Relaxed structures from a DFT study of the 180° domain wall on (11-20) in wurtzite Ga0.683Sc0.317N

They can include metastable forms and reference structures, such as a clean host or a free molecule. Learned potentials proposed many of the starting structures, and made any amorphous part.

The alloy with the wall at one place (Ga82N120Sc38), relaxed in r2SCAN+rVV10:
240
Lattice="10.3913 0 0 0 11.4031 0 0.0022 2.8254 24.7874" pbc="T T T"
N 2.869 3.158 0.846
N 0.235 4.975 0.83
Ga 10.094 8.771 0.825
N 0.293 10.601 0.758
Sc 4.984 3.183 0.871
Ga 9.962 3.16 0.909
Ga 2.226 4.999 0.916
Ga 7.45 5.006 0.892
N 5.473 5.158 0.864
N 2.884 8.828 0.883
Ga 4.872 8.803 0.913
N 8.117 8.78 0.93
Ga 2.287 10.661 0.873
Sc 7.528 10.707 0.875
N 7.933 3.159 0.98
N 5.426 10.642 1.025
N 2.782 0.327 2.45
Sc 10.186 0.385 2.424
N 0.266 7.762 2.38
Ga 2.215 7.832 2.427
N 8.144 0.432 2.488
Ga 2.254 2.253 2.463
N 0.312 2.386 2.518
N 8.14 5.817 2.489
Ga 10.063 5.892 2.461
N 2.838 5.956 2.525
Ga 4.804 5.962 2.456
N 5.413 7.798 2.455
Ga 4.793 11.69 2.53
N 5.471 2.097 2.588
Ga 7.427 2.211 2.594
Sc 7.494 7.776 2.559
N 5.508 4.915 3.952
N 2.872 3.132 4.111
Ga 4.836 3.095 4.116
Ga 2.222 4.983 4.141
Ga 7.456 4.959 4.08
N 2.646 8.874 4.079
Sc 4.78 8.879 4.093
Ga 2.215 10.818 4.112
N 5.409 10.84 4.15
N 8.084 3.119 4.206
Ga 10.043 3.171 4.175
N 0.265 5.041 4.154
N 8.085 8.834 4.243
Sc 10.182 8.82 4.163
N 0.255 10.849 4.194
Sc 7.501 10.812 4.165
Ga 2.246 2.225 5.748
Sc 4.921 5.858 5.709
N 8.024 6.002 5.66
N 5.465 7.841 5.734
N 2.881 11.783 5.668
Ga 4.834 11.793 5.72
N 0.291 2.219 5.793
N 5.462 2.243 5.763
Ga 7.433 2.198 5.81
N 2.835 5.808 5.793
Ga 10.002 5.957 5.767
Ga 7.452 7.877 5.789
Ga 10.036 11.747 5.796
N 0.196 7.791 5.917
Sc 2.259 7.791 5.853
N 8.091 11.774 5.883
N 0.218 10.659 7.32
N 5.446 10.845 7.305
N 8.123 3.035 7.398
N 2.843 3.117 7.426
Ga 4.821 3.138 7.385
Ga 10.056 3.13 7.419
N 5.509 4.948 7.44
N 0.175 5.028 7.431
Ga 2.18 4.982 7.443
Sc 7.568 5.013 7.441
Sc 2.292 10.739 7.39
Ga 7.42 10.787 7.403
N 2.926 8.776 7.537
Sc 4.998 8.842 7.465
N 7.967 8.84 7.47
Ga 9.972 8.804 7.455
Ga 7.443 2.216 9.003
N 5.5 2.273 8.964
N 7.94 11.713 9.039
Sc 10.054 11.7 9.013
Ga 2.214 2.249 9.094
N 0.274 2.308 9.077
N 2.756 5.954 9.077
Sc 4.868 5.987 9.108
Ga 10.041 6.012 9.09
N 0.254 7.872 9.067
Ga 2.22 7.856 9.1
Sc 4.886 11.732 9.089
N 2.772 11.767 9.139
N 8.08 6.054 9.166
N 5.531 7.946 9.246
Ga 7.466 7.884 9.157
N 8.072 3.224 10.57
N 0.288 10.58 10.632
Sc 4.863 3.136 10.718
N 2.766 3.189 10.725
Ga 10.032 3.244 10.667
N 0.223 5.101 10.723
Ga 2.176 5.062 10.734
Ga 7.476 5.077 10.739
Ga 10.061 8.742 10.721
N 2.852 8.805 10.71
Ga 2.251 10.695 10.697
Sc 7.445 10.655 10.748
N 5.537 5.06 10.803
N 8.133 8.698 10.765
Ga 4.819 8.857 10.8
N 5.36 10.709 10.844
N 5.503 2.033 12.337
Sc 7.572 2.194 12.325
Ga 2.184 2.25 12.348
N 0.282 7.822 12.346
Ga 2.221 7.888 12.33
N 2.728 11.729 12.34
Sc 10.22 11.673 12.317
N 0.193 2.355 12.355
N 8.047 5.948 12.417
N 2.783 5.996 12.37
Ga 10.02 5.983 12.375
Ga 7.465 7.837 12.377
N 5.524 8.038 12.413
Ga 4.762 11.656 12.428
N 8.181 11.66 12.352
Sc 4.872 6.07 12.46
N 2.855 8.933 13.847
N 2.854 3.13 13.934
Ga 2.231 4.95 13.95
Ga 10.102 8.742 13.947
Ga 2.21 10.735 13.95
Sc 4.985 3.108 14.031
Ga 9.994 3.249 14.003
N 0.231 5.056 13.976
N 8.132 8.708 13.953
Ga 4.835 8.918 13.982
N 0.21 10.573 13.986
Sc 7.558 10.685 14.026
N 7.965 3.186 14.099
Ga 7.454 5.034 14.053
N 5.481 5.071 14.114
N 5.423 10.767 14.052
Sc 2.763 7.815 15.631
N 4.922 7.825 15.604
N 2.281 11.775 15.604
Ga 2.916 2.187 15.667
N 10.092 2.34 15.724
N 2.341 5.819 15.693
Ga 0.369 5.931 15.729
N 10.376 7.833 15.704
Sc 0.182 11.72 15.69
N 4.933 2.134 15.838
Ga 8.13 2.247 15.817
N 7.543 5.906 15.789
Ga 5.543 6.008 15.781
Sc 8.23 7.815 15.786
Ga 5.574 11.733 15.756
N 7.645 11.756 15.825
N 2.301 3.183 17.211
Ga 0.368 3.236 17.294
Ga 5.56 3.175 17.349
Ga 2.971 5.006 17.321
N 10.116 5.079 17.348
Sc 5.504 8.797 17.319
Sc 2.863 10.738 17.319
N 4.93 10.764 17.28
N 7.523 3.177 17.399
N 4.927 5.032 17.356
Ga 8.161 5.014 17.37
Ga 0.398 8.749 17.415
N 2.351 8.735 17.44
N 10.192 10.593 17.381
Ga 8.205 10.725 17.402
N 7.598 8.876 17.477
N 4.917 2.307 18.944
N 10.211 2.313 18.95
Sc 2.857 2.261 18.996
Ga 8.226 2.255 18.977
Ga 0.373 5.947 18.987
N 2.328 5.903 19.007
Ga 5.544 5.951 18.984
N 7.519 5.964 18.961
Ga 2.936 7.788 19.021
N 4.868 7.75 18.972
Ga 8.182 7.828 19.044
N 10.159 7.826 19.043
Sc 5.542 11.756 18.976
N 7.688 11.778 18.952
Sc 0.293 11.674 19.075
N 2.382 11.665 19.109
N 10.109 4.997 20.55
N 7.639 3.137 20.61
Ga 0.342 3.16 20.645
Ga 8.166 5.022 20.558
N 4.903 5.159 20.65
N 2.374 8.822 20.609
Sc 5.551 3.178 20.671
Ga 2.947 5.039 20.688
Sc 5.481 8.722 20.682
N 7.561 8.682 20.672
Ga 0.396 8.802 20.666
Ga 2.969 10.706 20.691
N 4.946 10.72 20.7
Sc 8.119 10.68 20.654
N 2.301 3.189 20.777
N 10.181 10.647 20.78
N 7.589 5.971 22.168
N 4.814 13.427 22.213
Ga 8.158 13.574 22.249
Ga 5.594 6.012 22.26
Ga 8.204 7.819 22.286
N 10.198 7.911 22.327
Ga 0.379 11.641 22.342
N 2.334 11.635 22.34
Ga 5.528 11.658 22.302
N 7.468 11.763 22.257
Ga 2.897 13.518 22.29
N 10.151 13.548 22.272
Sc 0.248 5.879 22.357
N 2.317 5.85 22.353
Sc 2.861 7.846 22.399
N 4.921 7.817 22.444
N 7.378 2.996 23.801
N 5.035 5.031 23.833
Sc 5.268 2.998 23.945
Ga 0.382 3.065 23.903
Sc 7.936 4.94 23.949
Ga 2.98 4.983 23.93
N 7.556 8.661 23.906
Ga 5.557 8.839 23.938
N 4.993 10.708 23.939
Sc 8.052 10.666 23.917
N 10.153 10.691 23.904
N 2.461 3.09 23.966
Ga 0.334 8.867 23.954
Ga 2.956 10.707 23.955
N 10.062 4.854 24.079
N 2.315 8.908 24.08
